Relaxed point defects in Si2H2S3 (P-421c)

Each is one defect in a periodic cell, named by the atoms that it adds and removes. Nearby atoms may have rearranged, and its site needn't be the most stable one. Unless it was free, the lattice is the bulk crystal's, which may come from another functional.

P in place of one S atom (H16PS23Si16, charge -1), loosely relaxed in r2SCAN+rVV10:
56
Lattice="-7.66 -7.66 0 7.66 -7.66 0 0 -7.66 8.7265" pbc="T T T"
S -2.254 -8.825 0.017
S 5.405 -8.796 0.018
S 2.238 -6.49 0.004
Si -0.437 -1.68 1.106
Si 0.525 -13.759 1.173
Si -0.506 -9.248 1.166
Si 0.497 -6.04 1.157
S -3.823 -11.529 1.865
S 3.803 -11.496 1.87
H 0.849 -12.594 2.02
H -0.834 -10.406 2.017
H 6.716 -10.382 2.03
H 0.838 -4.892 2.015
H -4.716 -8.762 2.294
H 2.978 -8.739 2.343
H -2.937 -14.257 2.376
H -3.017 -6.593 2.352
S -0.023 -15.345 2.473
S -0.002 -7.645 2.484
Si -4.369 -9.913 3.144
Si -3.285 -13.092 3.208
Si 4.308 -13.091 3.195
Si 3.326 -9.892 3.192
S 6.064 -12.655 4.331
S -6.088 -10.366 4.332
S -2.708 -9.239 4.332
S -4.948 -13.746 4.391
S 2.659 -13.718 4.4
S -1.557 -12.618 4.37
S 1.592 -10.313 4.364
S 4.993 -9.251 4.367
Si -5.414 -12.004 5.535
Si 5.434 -10.993 5.52
Si -2.228 -10.942 5.529
Si 2.227 -11.97 5.561
S -0.015 -15.32 6.24
S 0.018 -7.635 6.231
H -1.062 -18.307 6.359
H -6.569 -12.343 6.383
H 1.071 -12.318 6.401
H -1.072 -10.58 6.378
H -4.9 -16.059 6.656
H 2.747 -16.149 6.701
H -2.769 -14.475 6.707
H 4.924 -14.455 6.705
S -3.824 -11.464 6.852
S 3.848 -11.475 6.855
Si 6.078 -14.832 7.548
Si 1.594 -15.813 7.553
Si -1.618 -14.818 7.562
Si 1.611 -8.272 7.584
S -1.14 -20.745 8.717
S 1.155 -17.556 8.707
S -5.418 -14.167 8.719
S -1.175 -13.075 8.707
P 1.23 -10.072 8.691

P in place of one S atom (H16PS23Si16, charge +1), loosely relaxed in r2SCAN+rVV10:
56
Lattice="-7.66 -7.66 0 7.66 -7.66 0 0 -7.66 8.7265" pbc="T T T"
S -1.128 -5.351 0.002
S 2.273 -6.557 0.089
S -5.463 -7.162 0.153
Si -0.412 -1.603 0.967
Si -0.557 -9.253 1.121
Si 0.513 -13.977 1.187
Si 0.504 -6.071 1.195
H -0.609 -2.928 1.594
S -3.852 -11.463 1.834
H 1.041 -12.833 1.956
H -0.922 -10.41 1.959
S 3.525 -11.297 2.107
H 0.859 -4.93 2.058
H -3.006 -14.239 2.268
H -4.708 -8.744 2.425
H -3.215 -6.39 2.376
S -0.176 -15.482 2.528
S -0.09 -7.671 2.479
H 2.721 -8.562 2.762
Si -3.329 -13.08 3.122
Si -4.356 -9.927 3.233
Si 4.2 -12.939 3.313
Si 3.24 -9.73 3.492
S -4.994 -13.726 4.294
S -1.573 -12.682 4.277
S 6.033 -12.524 4.305
S -6.097 -10.362 4.395
S -2.689 -9.29 4.405
S 2.598 -13.657 4.562
S 4.94 -9.131 4.589
S 1.516 -10.29 4.835
Si -5.415 -12.038 5.535
Si -2.236 -11.061 5.506
Si 5.482 -10.934 5.616
S -0.123 -7.512 5.843
Si 2.324 -12.063 5.917
H -4.852 -15.785 6.207
S 0.036 -15.25 6.236
H -1.057 -10.742 6.335
H -0.971 -18.269 6.399
H -6.546 -12.423 6.402
Si 1.481 -8.673 6.532
H 2.762 -16.173 6.733
H -2.715 -14.376 6.679
H 4.918 -14.408 6.674
H 1.192 -12.33 6.82
S -3.81 -11.579 6.865
S 4.001 -11.506 7.059
Si 6.111 -14.84 7.427
Si -1.578 -14.742 7.544
Si 1.6 -15.833 7.574
S 5.517 -16.593 8.491
S -1.013 -20.834 8.657
S 1.113 -17.584 8.69
P -6.006 -16.921 8.688
S -2.277 -16.416 8.682

P in place of one S atom (H16PS23Si16, charge +2, atomic moments summing to 0.6 μB), loosely relaxed in r2SCAN+rVV10:
56
Lattice="-7.66 -7.66 0 7.66 -7.66 0 0 -7.66 8.7265" pbc="T T T"
S 5.084 -8.958 0.203
S -1.251 -13.233 0.31
S 1.24 -1.891 0.505
Si -0.51 -9.24 1.096
Si 0.567 -13.822 1.222
Si 0.493 -6.041 1.156
S 3.695 -11.596 1.749
S -3.857 -11.375 1.876
H -0.833 -10.422 1.92
Si 6.195 -9.496 1.919
P 0.466 -16.011 2
H 0.825 -4.895 2.024
H -1.041 -3.243 1.969
H 2.765 -8.782 2.066
H -3.009 -6.63 2.299
H 4.356 -6.562 2.252
H 0.811 -12.925 2.364
H -4.38 -8.57 2.5
S -0.002 -7.67 2.456
Si 3.099 -9.935 2.913
Si -3.508 -13.067 3.146
Si 4.344 -13.119 3.139
Si -4.134 -9.795 3.289
S 5.037 -9.186 3.835
S -1.694 -12.807 4.244
S 6.175 -12.623 4.154
S 1.588 -10.265 4.327
S -5.18 -13.641 4.351
S -5.928 -10.12 4.427
S 2.77 -13.71 4.456
S -2.432 -9.32 4.465
Si 5.613 -10.907 5.241
Si -5.448 -11.898 5.548
Si 2.377 -11.894 5.502
Si -2.166 -11.155 5.527
H -0.876 -18.008 5.937
S 0.018 -15.186 6.183
H 1.023 -19.808 6.385
H -0.983 -10.967 6.389
H 1.311 -12.158 6.484
S -0.102 -7.856 6.497
S 4.05 -11.166 6.637
H 2.787 -16.065 6.678
H -2.752 -14.426 6.671
H -4.939 -16.212 6.843
H 4.866 -14.581 6.943
S -3.802 -11.537 6.852
Si 1.61 -15.744 7.505
Si -1.594 -14.757 7.525
Si -6.023 -15.695 7.693
Si 5.98 -14.954 7.839
S 1.132 -17.529 8.594
S -2.251 -16.438 8.677
S 2.244 -14.098 8.723
S -5.371 -13.955 8.716
S -1.179 -13.033 8.723

P in place of one S atom (H16PS23Si16, charge +3), loosely relaxed in r2SCAN+rVV10:
56
Lattice="-7.66 -7.66 0 7.66 -7.66 0 0 -7.66 8.7265" pbc="T T T"
S -5.18 -6.558 0.312
P 1.546 -2.364 0.45
Si 0.353 -5.83 0.714
Si -0.382 -9.11 0.899
Si 0.598 -13.861 1.294
S -4.332 -10.772 1.507
Si 7.185 -9.445 1.511
H 3.719 -6.123 1.479
H 0.855 -4.695 1.507
H -0.622 -10.213 1.85
S 0.261 -7.427 2.068
H 0.838 -12.706 2.175
S 3.516 -11.555 2.308
H 6.791 -10.584 2.359
H -2.805 -6.517 2.405
Si -3.995 -12.888 2.643
H -4.847 -8.169 2.569
S -0.014 -15.404 2.653
Si -4.505 -9.403 3.283
H 2.082 -9.209 3.348
Si 4.496 -13.116 3.371
S -2.081 -12.508 3.396
Si 2.916 -10.287 3.917
S 2.22 -5.851 4.009
S -2.602 -9.204 4.143
S 6.292 -12.559 4.369
S -6.186 -10.113 4.359
S 3.152 -14.137 4.726
S 4.655 -9.351 4.732
Si -2.339 -11.127 5.042
Si -5.537 -11.881 5.397
S 1.521 -11.17 5.351
H -1.045 -11.092 5.73
Si 5.612 -11.006 5.671
S -0.237 -15.218 5.893
Si 2.764 -12.663 6.176
H 2.636 -16.097 6.273
H -6.63 -12.227 6.324
H -0.85 -18.183 6.379
S 0.495 -8.007 6.392
H -2.964 -14.481 6.541
S -3.778 -11.583 6.532
H 5.346 -14.886 6.608
H -4.399 -16.271 7.031
Si 1.434 -15.812 7.05
S 4.369 -11.822 7.234
Si -1.75 -14.758 7.329
Si 6.441 -15.125 7.568
Si -5.589 -15.866 7.786
S 2.095 -13.911 8.026
H 1.315 -11.049 8.253
S 1.268 -17.398 8.418
S -1.369 -12.93 8.404
S -2.208 -16.406 8.605
S -0.966 -21.002 8.692
S 5.808 -16.876 8.662
